Relaxed structures from a DFT study of an O vacancy near the interface of HfO2/SiO2 on Si(001)

They can include metastable forms and reference structures, such as a clean host or a free molecule. Learned potentials proposed many of the starting structures, and made any amorphous part.

A periodic cell (H8Hf66O259Si244), relaxed in HSE06:
577
Lattice="10.8885 10.8885 0 -10.8885 10.8885 0 1.0762 -0.3654 37.9438" pbc="T T T"
O -2.562 8.101 0.213
O -8.029 13.603 0.156
O 2.86 13.602 0.158
O -2.563 18.991 0.211
Si -1.42 9.255 0.266
Si -6.853 14.727 0.29
Si 4.036 14.727 0.292
Si -1.42 20.143 0.264
Si 1.6 1.718 0.42
Si 2.01 7.042 0.372
Si -6.778 9.378 0.429
Si 4.111 9.378 0.431
Si 1.6 12.606 0.422
Si 2.01 17.931 0.371
Si -3.681 6.963 0.499
Si -3.681 17.852 0.497
Si -1.707 3.561 0.621
Si -3.379 12.673 0.578
Si 7.51 12.673 0.579
Si -1.707 14.449 0.62
Si 0.249 8.136 1.547
Si 0.249 19.024 1.545
Si -8.056 10.931 1.621
Si 2.832 10.93 1.624
Si 3.029 5.449 1.717
Si -5.25 8.182 1.749
Si -2.404 10.892 1.716
Si 8.485 10.891 1.715
Si -5.213 13.657 1.661
Si 5.675 13.656 1.663
Si 3.027 16.338 1.716
Si -2.576 5.374 1.802
Si 5.639 8.18 1.75
Si -2.575 16.263 1.8
Si 0.105 2.749 1.856
Si 0.104 13.638 1.858
Si -1.098 6.782 2.994
Si -9.357 9.521 2.995
Si 1.531 9.521 2.998
Si -3.852 9.56 3.047
Si 7.038 9.558 3.047
Si -6.614 12.255 2.978
Si 4.274 12.254 2.98
Si -1.098 17.67 2.993
Si 1.563 4.146 3.066
Si -6.545 6.789 3.124
Si 4.344 6.786 3.126
Si 1.562 15.035 3.067
Si -1.102 1.279 3.19
Si -3.961 4.096 3.158
Si -1.104 12.168 3.193
Si -3.961 14.985 3.155
Si -2.537 2.695 4.433
Si 0.216 5.475 4.436
Si -7.976 8.179 4.382
Si -2.48 8.152 4.367
Si 2.914 8.177 4.383
Si -5.257 10.904 4.382
Si 5.632 10.902 4.382
Si -7.957 13.615 4.375
Si -2.541 13.586 4.434
Si 2.93 13.616 4.375
Si 0.214 16.365 4.438
Si -2.479 19.039 4.367
Si -5.245 5.455 4.533
Si -10.629 10.822 4.492
Si 0.258 10.822 4.493
Si -5.242 16.34 4.533
Si -1.153 4.078 5.766
Si 4.256 4.064 5.798
Si -3.83 6.823 5.798
Si 1.57 6.83 5.775
Si -6.603 9.532 5.756
Si -1.151 9.483 5.791
Si 4.288 9.529 5.756
Si -9.279 12.245 5.782
Si -3.909 12.242 5.776
Si 1.607 12.247 5.782
Si 6.984 12.239 5.774
Si -1.157 14.968 5.768
Si 4.253 14.957 5.798
Si -3.828 17.709 5.798
Si 1.568 17.722 5.775
Si -1.148 20.37 5.79
Si 0.217 2.714 7.123
Si 2.916 5.457 7.125
Si -5.226 8.18 7.129
Si 5.664 8.175 7.129
Si -2.526 10.876 7.103
Si 8.366 10.871 7.104
Si -5.256 13.599 7.143
Si 0.212 13.603 7.123
Si 5.638 13.604 7.132
Si 2.91 16.349 7.127
Si -2.494 5.435 7.155
Si 0.207 8.143 7.159
Si -7.937 10.892 7.158
Si 2.953 10.892 7.153
Si -2.495 16.324 7.162
Si 0.208 19.034 7.163
Si -1.169 1.346 8.463
Si -3.887 4.069 8.486
Si 1.57 4.098 8.476
Si -6.594 6.799 8.48
Si -1.144 6.792 8.53
Si 4.297 6.795 8.482
Si -9.317 9.517 8.496
Si -3.863 9.541 8.489
Si 1.573 9.514 8.489
Si 7.031 9.529 8.489
Si -6.581 12.248 8.533
Si -1.172 12.236 8.465
Si 4.316 12.253 8.516
Si -3.891 14.956 8.492
Si 1.559 14.991 8.478
Si -1.142 17.683 8.536
Si 2.941 2.766 9.845
Si -5.24 5.435 9.845
Si 2.955 8.166 9.848
Si 0.17 10.854 9.817
Si 11.056 10.856 9.825
Si -2.543 13.579 9.844
Si 8.351 13.58 9.838
Si 2.949 13.66 9.823
Si 0.224 5.426 9.866
Si 5.644 5.429 9.856
Si -7.935 8.167 9.853
Si -2.523 8.175 9.861
Si 8.367 8.167 9.875
Si -5.197 10.888 9.874
Si 5.698 10.892 9.855
Si 0.215 16.315 9.881
Si 1.544 1.364 11.089
Si 1.564 12.251 11.06
Si -1.184 4.064 11.165
Si -3.906 6.819 11.193
Si 1.588 6.807 11.207
Si 6.987 6.801 11.209
Si -6.536 9.507 11.209
Si 4.359 9.517 11.187
Si -1.202 14.954 11.182
Si 4.312 14.984 11.249
Si 1.593 17.694 11.214
Si 4.311 4.09 11.269
Si -1.181 9.526 11.255
Si 9.706 9.53 11.263
Si -3.862 12.231 11.28
Si 7.034 12.223 11.267
Si -7.926 10.956 12.404
Si 2.974 10.961 12.388
Si 0.171 13.521 12.418
Si 0.142 2.631 12.455
Si -2.515 5.477 12.499
Si 2.956 5.501 12.603
Si 0.226 8.163 12.566
Si 5.681 8.161 12.624
Si 5.675 13.598 12.612
Si -2.548 16.334 12.555
Si 2.976 16.392 12.605
Si 0.223 19.048 12.567
Si -5.214 8.143 12.65
Si -2.557 10.836 12.689
Si 8.33 10.839 12.703
Si -5.214 13.602 12.651
Si 1.511 4.031 13.7
Si -9.223 9.584 13.746
Si 1.674 9.593 13.732
Si 1.533 14.913 13.678
Si -3.839 4.129 13.891
Si -1.159 6.808 13.91
Si -6.616 12.193 13.926
Si -1.101 12.194 13.921
Si 4.288 12.193 13.909
Si -1.154 17.684 13.908
Si 4.252 6.906 14.042
Si 9.746 12.202 13.984
Si -3.871 14.997 14.006
Si -3.888 9.467 14.139
Si 7.007 9.455 14.142
Si 4.262 17.759 14.098
Si 2.628 13.401 15.041
Si 0.058 16.053 15.04
Si 2.607 2.512 15.058
Si 0.021 5.164 15.06
Si 0.555 0.167 15.165
Si -2.237 3.002 15.192
Si -7.605 8.759 15.223
Si 3.285 8.767 15.207
Si -5.791 10.391 15.222
Si 5.104 10.391 15.213
Si 0.572 11.064 15.153
Si -2.156 13.851 15.174
Si -4.957 5.679 15.274
Si 5.859 5.747 15.299
Si -2.652 7.839 15.446
Si 8.251 7.814 15.451
O 1.56 1.378 15.59
O 1.573 12.277 15.577
O -1.034 14.961 15.643
O -1.084 4.081 15.667
O -3.822 6.75 15.747
O 7.064 6.744 15.759
H 0.807 5.79 16.144
H 0.852 16.67 16.124
O 3.011 3.335 16.396
O 3.058 14.22 16.372
O -2.714 13.108 16.515
O 7.889 13.3 16.516
O 0.339 10.253 16.561
H -5.507 10.815 16.623
H 5.381 10.821 16.614
O 0.324 21.13 16.57
O 5.126 5.363 16.7
O 2.511 8.657 16.68
O 5.414 15.929 16.672
O 2.51 19.55 16.697
O -1.985 8.111 16.93
O -1.945 18.94 16.93
Si 1.3 9.355 17.529
Si 1.301 20.255 17.543
Si 2.553 3.396 17.945
Si 2.695 14.229 17.945
O -0.879 5.933 17.965
Si -2.979 13.637 18.02
Si 7.636 13.814 18.045
O -4.365 14.476 17.95
O -0.77 16.792 17.988
O 1.02 3.98 18.068
Si 5.312 4.646 18.125
O 1.199 14.9 18.144
Si 5.607 15.233 18.115
Si -1.106 7.521 18.172
O 0.341 8.235 18.189
Si -1.066 18.373 18.181
O 0.355 19.14 18.227
O -1.771 3.538 18.48
O 2.677 12.722 18.502
O -1.581 14.359 18.476
O 3.815 4.203 18.609
Si -0.446 4.507 18.622
O -8.247 12.804 18.561
O 4.058 14.878 18.588
O 1.959 10.226 18.72
O -8.918 10.273 18.702
Si -0.297 15.38 18.655
O -3.386 12.418 18.973
O 7.246 12.559 18.989
O -4.768 5.4 19.249
O 5.898 5.603 19.294
Si 2.071 11.636 19.512
Si -8.835 11.666 19.525
O -1.862 7.777 19.613
O -1.868 18.61 19.6
O 0.553 1.278 19.9
O 0.576 12.17 19.883
O -4.218 10.103 19.973
O 6.624 10.157 19.961
O -0.211 4.752 20.189
Si 7.454 11.543 20.227
O -0.143 15.633 20.23
O 9.061 11.284 20.344
Si -3.34 11.455 20.253
O -1.749 11.155 20.452
Si -4.489 5.174 20.824
Si -4.518 16.111 20.798
O -7.964 11.509 20.869
O 2.94 11.505 20.861
Si -0.548 1.075 21.034
Si -0.487 11.939 21.05
O -3.071 15.46 21.062
O -3.068 4.54 21.211
Si -1.688 8.014 21.21
Si -1.689 18.885 21.192
Hf -4.897 8.822 21.291
Hf 5.995 8.846 21.278
O -4.533 6.678 21.449
O -5.611 15.081 21.445
O 5.262 15.073 21.445
O 6.369 6.694 21.499
O -0.524 19.852 21.547
O -0.535 8.976 21.614
O -3.804 12.114 21.642
O 3.25 5.794 21.671
O 7.042 12.153 21.654
O 3.242 16.682 21.663
Hf -1.153 4.497 21.838
Hf -1.183 15.374 21.818
O -0.859 2.455 21.898
O -6.746 8.265 21.877
O 4.16 8.263 21.881
O -0.857 13.321 21.89
O -3.043 8.57 22.023
O 7.855 8.588 21.997
O -1.564 6.606 22.06
O 1.563 7.743 22.144
O -1.571 17.489 22.066
O 1.548 18.622 22.142
O 2.854 3.182 22.183
Si 3.887 4.406 22.203
O 2.837 14.072 22.176
Si 3.873 15.292 22.199
O 0.173 11.196 22.332
O 10.933 11.177 22.325
Si 3.021 7.225 22.369
Si 3.008 18.11 22.364
O -5.486 10.292 22.57
O 5.425 10.283 22.581
Hf -7.749 11.957 22.779
Hf 3.127 11.959 22.777
Hf 0.7 9.264 23.127
O 0.377 15.717 23.149
Hf 0.677 20.153 23.103
O 0.401 4.85 23.153
Hf -3.312 6.651 23.3
O -8.321 9.994 23.269
O 2.597 9.991 23.282
Hf -3.32 17.553 23.314
Hf -4.311 11.76 23.527
Hf 6.568 11.77 23.537
O -5.991 12.859 23.577
O 4.876 12.855 23.582
O 1.562 1.84 23.688
O 1.58 12.74 23.729
O -4.423 5.041 23.827
O -4.423 15.93 23.826
Hf -0.469 1.565 23.946
O 3.835 4.637 23.856
Hf -0.455 12.461 23.946
O 3.829 15.529 23.851
O -2.043 15.782 23.937
O -2.029 4.892 23.955
O 3.348 7.245 24.043
O -5.014 7.634 24.017
O -2.486 12.904 24.002
O 8.395 12.898 24.009
O 3.339 18.134 24.037
O 5.88 7.637 24.051
Hf -6.457 9.222 24.112
Hf 4.444 9.222 24.126
Hf 1.84 3.851 24.176
Hf 1.834 14.75 24.18
O 0.562 18.749 24.642
Hf -0.467 6.062 24.735
O 0.57 7.857 24.659
O -0.255 10.641 24.731
O 10.639 10.637 24.734
Hf -0.475 16.953 24.719
O -2.179 7.455 24.774
O -2.173 18.357 24.776
O -4.679 10.177 24.89
O 6.211 10.183 24.902
Hf 5.04 5.949 24.993
Hf -3.393 14.525 25.014
Hf 7.494 14.528 25.014
Hf 5.038 16.842 24.988
O -7.186 11.249 25.051
O 3.705 11.249 25.075
O 0.116 3.089 25.254
O 0.107 13.978 25.261
O 1.371 5.509 25.463
O -4.313 12.587 25.53
O 6.564 12.597 25.535
O 1.363 16.406 25.45
Hf -6.35 13.102 25.707
Hf 4.528 13.106 25.716
O 2.71 3.022 25.883
O 2.705 13.927 25.895
O -5.308 14.92 25.929
O 5.577 14.929 25.93
Hf 2.153 7.341 26.01
O -7.187 8.802 26.013
O 3.705 8.8 26.026
Hf 2.145 18.235 25.999
O -4.205 6.301 26.332
O 6.693 6.291 26.334
O 3.751 6.052 26.509
O -2.284 9.788 26.514
O 8.603 9.793 26.52
O 3.744 16.946 26.502
O -1.109 6.025 26.608
O -1.111 16.911 26.598
Hf -2.596 7.604 26.778
Hf 8.294 7.604 26.779
Hf -0.365 10.45 26.786
Hf 10.522 10.454 26.784
Hf -4.067 10.666 26.751
Hf 6.819 10.666 26.761
O 1.453 0.798 26.857
O -2.91 3.782 26.911
O 1.276 9.143 26.872
Hf -7.874 10.494 26.903
Hf 3.015 10.493 26.913
O 1.452 11.684 26.857
O -2.909 14.664 26.911
O 1.273 20.033 26.866
O -0.964 1.483 27.042
O -0.964 12.365 27.045
Hf 0.93 2.735 27.157
Hf 0.929 13.621 27.16
O -6.201 11.802 27.34
O 4.687 11.809 27.353
O -4.388 8.848 27.563
O 6.503 8.844 27.566
Hf -4.388 4.942 27.895
Hf -4.382 15.826 27.9
O -0.921 7.957 28.022
O -0.92 18.843 28.017
O 1.94 6.925 28.067
O 1.931 17.812 28.058
O -0.508 3.939 28.201
O -3.634 12.046 28.183
O 7.257 12.051 28.185
O -0.51 14.824 28.201
O 2.239 3.804 28.315
O 2.233 14.697 28.32
Hf -2.023 13.406 28.381
Hf 8.866 13.412 28.38
Hf 3.372 5.49 28.491
O -2.873 6.197 28.545
O -5.983 14.584 28.466
O 4.902 14.587 28.464
Hf 3.367 16.382 28.486
O -2.867 17.081 28.547
Hf -0.941 5.882 28.747
Hf -0.936 16.769 28.74
O -5.682 6.42 28.843
O 5.212 6.416 28.848
O -8.118 9.736 28.864
O 2.767 9.738 28.876
O -0.269 10.35 28.866
O 10.618 10.349 28.866
Hf 0.826 8.531 28.975
Hf 0.827 19.42 28.97
Hf -5.299 12.785 29.205
Hf 5.59 12.791 29.204
O 0.916 1.89 29.359
Hf -5.126 8.356 29.391
Hf 5.765 8.353 29.394
O 0.918 12.778 29.361
O -3.595 14.373 29.412
O 7.291 14.377 29.411
O 5.4 10.504 29.649
O -5.493 10.507 29.651
O -7.166 12.415 29.896
O 3.726 12.417 29.902
O 0.172 6.955 30.11
O 0.172 17.846 30.107
Hf 2.352 2.992 30.2
Hf 2.353 13.882 30.202
O -1.626 12.775 30.267
O 9.262 12.778 30.266
O 2.889 5.123 30.374
O -3.519 8.234 30.38
O 7.373 8.233 30.38
O 2.892 16.016 30.372
Hf -7.291 10.385 30.52
Hf 3.606 10.387 30.525
Hf 0.001 11.392 30.581
Hf 10.888 11.393 30.579
O -1.349 4.66 30.766
O -1.348 15.547 30.766
O -6.479 8.504 30.897
O 4.414 8.503 30.9
O 0.898 9.375 30.882
O 0.908 20.265 30.878
O -5.036 13.393 31.246
O 5.853 13.395 31.247
Hf -2.962 14.145 31.4
Hf 7.925 14.145 31.4
O 1.939 0.863 31.604
O 1.939 11.75 31.606
O 1.064 3.702 31.666
O 1.066 14.593 31.666
Si -3.176 8.425 31.944
Si 7.715 8.424 31.944
Si -0.304 4.508 31.977
Si -0.303 15.398 31.977
O 3.513 3.406 32.059
O -3.816 4.936 32.096
Hf 0.272 7.879 32.14
O 3.514 14.296 32.059
O -3.816 15.823 32.095
Hf 0.275 18.769 32.137
O -1.717 7.862 32.194
O -1.713 18.752 32.194
O 2.402 7.229 32.259
O -3.421 9.969 32.326
O 7.468 9.967 32.327
O -1.008 11.001 32.276
O 9.88 10.998 32.273
O 2.402 18.119 32.258
Hf 2.518 5.203 32.458
Si -6.062 13.498 32.514
Si 4.826 13.498 32.514
Hf 2.521 16.094 32.457
O 0.356 5.828 32.615
O -3.068 12.613 32.636
O 7.821 12.611 32.635
O 0.357 16.718 32.613
O -7.682 9.855 32.699
O 3.208 9.854 32.7
O -4.377 7.605 32.764
O 6.515 7.603 32.764
Si -2.474 11.152 32.929
Si 8.415 11.151 32.928
O -6.646 12.022 32.879
O 4.242 12.021 32.878
O 4.736 5.97 32.951
Hf -6.829 7.972 32.962
Hf 4.058 7.97 32.963
Si -8.153 11.376 32.993
Si 2.735 11.375 32.994
O 4.735 16.86 32.95
O -1.103 3.603 33.094
Si -4.506 5.956 33.103
Si 6.384 5.955 33.102
O -1.1 14.492 33.095
O 0.293 8.718 33.936
O -5.463 14.2 33.856
O 5.425 14.2 33.857
O 0.294 19.607 33.934
O 1.916 0.791 34.312
O 1.917 11.677 34.315
O 2.445 5.222 34.418
O 2.445 16.112 34.417
O -3.7 5.853 34.517
O -3.698 16.739 34.516
O -2.619 10.967 34.551
O 8.271 10.968 34.55
Si -0.896 3.443 34.751
O 3.42 7.636 34.819
Si -0.895 14.331 34.752
O 3.421 18.525 34.818
O 0.626 2.887 35.103
O 0.627 13.775 35.104
O 3.487 2.525 35.343
O -1.259 4.911 35.306
O -1.627 7.461 35.257
O -2.086 13.397 35.271
O 3.488 13.413 35.345
O 8.801 13.397 35.271
O -1.258 15.799 35.307
O -1.626 18.349 35.255
Si 2.45 6.471 35.44
Si -0.134 8.138 35.369
Si -5.778 13.676 35.382
Si 5.111 13.675 35.383
Si 2.451 17.36 35.438
Si -0.133 19.027 35.367
Si 1.956 1.949 35.456
Si -2.406 6.062 35.487
O -4.682 12.461 35.519
O 6.207 12.46 35.519
Si 1.957 12.837 35.458
Si -2.405 16.95 35.486
Si -3.07 12.136 35.567
Si 7.819 12.136 35.567
O 0.943 6.992 35.73
O 0.945 17.881 35.729
O -0.086 9.212 36.617
O -5.455 14.673 36.632
O 5.434 14.672 36.633
O -0.086 20.1 36.615
O 1.873 1.247 36.913
O 2.872 5.903 36.903
O 1.873 12.135 36.915
O 2.873 16.792 36.902
O -3.031 5.999 36.983
O -3.031 16.888 36.982
O -2.739 11.679 37.069
O 8.15 11.679 37.07
H -0.155 3.62 37.234
H -5.055 9.586 37.163
H 5.835 9.586 37.166
H -0.152 14.507 37.234
O -6.786 7.884 37.901
O 4.102 7.884 37.902
